Relaxed crystal structures

Cs4TeS (I-4m2), relaxed in r2SCAN+rVV10:
{"group": "I-4m2", "cell": {"a": 6.847, "c": 18.519}, "sites": [["Te", "2a", 0, 0, 0], ["S", "2c", 0, 0.5, 0.25], ["Cs", "4e", 0, 0, 0.2053], ["Cs", "4f", 0, 0.5, 0.0693]]}

Cs8TeS (Fm-3m), relaxed in r2SCAN+rVV10:
{"group": "Fm-3m", "cell": {"a": 14.549}, "sites": [["Te", "4a", 0, 0, 0], ["S", "4b", 0.5, 0.5, 0.5], ["Cs", "24e", 0.2622, 0, 0], ["Cs", "8c", 0.25, 0.25, 0.25]]}

Cs6Te2S (I4/mmm), relaxed in r2SCAN+rVV10:
{"group": "I4/mmm", "cell": {"a": 6.028, "c": 26.218}, "sites": [["S", "2a", 0, 0, 0], ["Te", "4e", 0, 0, 0.3379], ["Cs", "4d", 0, 0.5, 0.25], ["Cs", "8g", 0, 0.5, 0.0747]]}

Cs6Te2S (P-31m), relaxed in r2SCAN+rVV10:
{"group": "P-31m", "cell": {"a": 9.899, "c": 5.579}, "sites": [["S", "1a", 0, 0, 0], ["Te", "2d", "1/3", "2/3", 0.5], ["Cs", "6k", 0.3258, 0, 0.2046]]}

Cs5InTe4 (P-42m), relaxed in r2SCAN+rVV10:
{"group": "P-42m", "cell": {"a": 8.372, "c": 8.585}, "sites": [["In", "1a", 0, 0, 0], ["Te", "4n", 0.1889, 0.1889, 0.2134], ["Cs", "2e", 0.5, 0, 0], ["Cs", "2f", 0.5, 0, 0.5], ["Cs", "1d", 0.5, 0.5, 0]]}

Cs6TeS (Imm2), relaxed in r2SCAN+rVV10:
{"group": "Imm2", "cell": {"a": 6.062, "b": 8.824, "c": 18.306}, "sites": [["Te", "2a", 0, 0, 0.331], ["S", "2a", 0, 0, 0.6664], ["Cs", "4d", 0, 0.2779, 0.1716], ["Cs", "4d", 0, 0.2269, 0.509], ["Cs", "4d", 0, 0.2417, 0.8216]]}

Fr6Te2S (I4/mmm), relaxed in r2SCAN+rVV10:
{"group": "I4/mmm", "cell": {"a": 6.13, "c": 26.701}, "sites": [["S", "2a", 0, 0, 0], ["Te", "4e", 0, 0, 0.3375], ["Fr", "4d", 0, 0.5, 0.25], ["Fr", "8g", 0, 0.5, 0.0752]]}

Cs5InTe4 (P-42m), relaxed in r2SCAN+rVV10:
{"group": "P-42m", "cell": {"a": 8.255, "c": 7.896}, "sites": [["In", "1a", 0, 0, 0], ["Te", "4n", 0.2142, 0.2142, 0.1864], ["Cs", "1c", 0, 0, 0.5], ["Cs", "1b", 0.5, 0.5, 0.5], ["Cs", "2f", 0.5, 0, 0.5], ["Cs", "1d", 0.5, 0.5, 0]]}

Cs5InTe4 (P-42m), relaxed in r2SCAN+rVV10:
{"group": "P-42m", "cell": {"a": 8.825, "c": 8.674}, "sites": [["In", "1a", 0, 0, 0], ["Te", "4n", 0.1884, 0.1884, 0.1947], ["Cs", "2e", 0.5, 0, 0], ["Cs", "1c", 0, 0, 0.5], ["Cs", "2f", 0.5, 0, 0.5]]}

Cs5InTe4 (I222), relaxed in r2SCAN+rVV10:
{"group": "I222", "cell": {"a": 7.904, "b": 9.147, "c": 15.015}, "sites": [["Cs", "2a", 0, 0, 0], ["Cs", "8k", 0.1745, 0.2152, 0.3555], ["In", "2d", 0, 0.5, 0], ["Te", "8k", 0.1977, 0.3182, 0.1106]]}

Cs5InTe4 (I-42m), relaxed in r2SCAN+rVV10:
{"group": "I-42m", "cell": {"a": 12.777, "c": 9.449}, "sites": [["Cs", "2a", 0, 0, 0], ["Cs", "8i", 0.1814, 0.1814, 0.3012], ["In", "2b", 0, 0, 0.5], ["Te", "8i", 0.1238, 0.1238, 0.6815]]}

Cs5InTe3 (P1), relaxed in r2SCAN:
{"group": "P1", "cell": {"a": 7.762, "b": 9.416, "c": 10.376, "alpha": 56.44, "beta": 64.34, "gamma": 100.07}, "sites": [["Cs", "1a", 0, 0, 0], ["Cs", "1a", 0.5978, 0.6935, 0.9202], ["Cs", "1a", 0.476, 0.5454, 0.6864], ["Cs", "1a", -0.014, 0.4038, 0.4676], ["Cs", "1a", 0.3515, -0.0013, 0.4187], ["In", "1a", -0.0235, 0.5072, 1.0543], ["Te", "1a", -0.0463, 0.1199, 0.3126], ["Te", "1a", 0.5415, 0.4289, 0.3833], ["Te", "1a", 0.8537, 0.4151, 0.8534]]}

Fr5InTe4 (I222), relaxed in r2SCAN+rVV10:
{"group": "I222", "cell": {"a": 8.013, "b": 9.298, "c": 15.242}, "sites": [["Fr", "2a", 0, 0, 0], ["Fr", "8k", 0.1725, 0.2164, 0.355], ["In", "2d", 0, 0.5, 0], ["Te", "8k", 0.1954, 0.3218, 0.1095]]}

Fr5InTe4 (C2), relaxed in r2SCAN+rVV10:
{"group": "C2", "cell": {"a": 18.098, "b": 8.051, "c": 17.253, "beta": 125.13}, "sites": [["In", "2a", 0, 0.1213, 0], ["In", "2b", 0, 0, 0.5], ["Te", "4c", 0.9472, 0.3175, 0.0992], ["Te", "4c", 0.8373, 0.9514, 0.8778], ["Te", "4c", 0.8512, 0.1737, 0.4741], ["Te", "4c", 0.9246, 0.8053, 0.3351], ["Fr", "4c", 0.1841, 0.7259, 0.9327], ["Fr", "4c", 0.1767, 0.4774, 0.1812], ["Fr", "4c", 0.1665, 0.6572, 0.5247], ["Fr", "4c", 0.092, 0.33, 0.7032], ["Fr", "4c", 0.9151, -0.0318, 0.7194]]}

Fr5InTe4 (P-42m), relaxed in r2SCAN+rVV10:
{"group": "P-42m", "cell": {"a": 7.812, "c": 9.405}, "sites": [["Fr", "1a", 0, 0, 0], ["Fr", "4n", 0.3, 0.3, 0.2899], ["In", "1c", 0, 0, 0.5], ["Te", "4n", 0.206, 0.206, 0.6798]]}

Fr6Te2S (P-62m), relaxed in r2SCAN+rVV10:
{"group": "P-62m", "cell": {"a": 9.714, "c": 5.403}, "sites": [["S", "1b", 0, 0, 0.5], ["Te", "2c", "1/3", "2/3", 0], ["Fr", "3f", 0.2422, 0, 0], ["Fr", "3g", 0.6039, 0, 0.5]]}

Fr6Te2S (Pnma), relaxed in r2SCAN+rVV10:
{"group": "Pnma", "cell": {"a": 8.969, "b": 17.465, "c": 11.292}, "sites": [["S", "4c", 0.2374, 0.25, 0.1167], ["Te", "8d", 0.2411, 0.5843, 0.1096], ["Fr", "4c", 0.1345, 0.25, 0.4135], ["Fr", "8d", 0.1636, 0.5924, 0.4372], ["Fr", "4c", 0.0377, 0.25, 0.8315], ["Fr", "8d", 0.0265, 0.5894, 0.813]]}
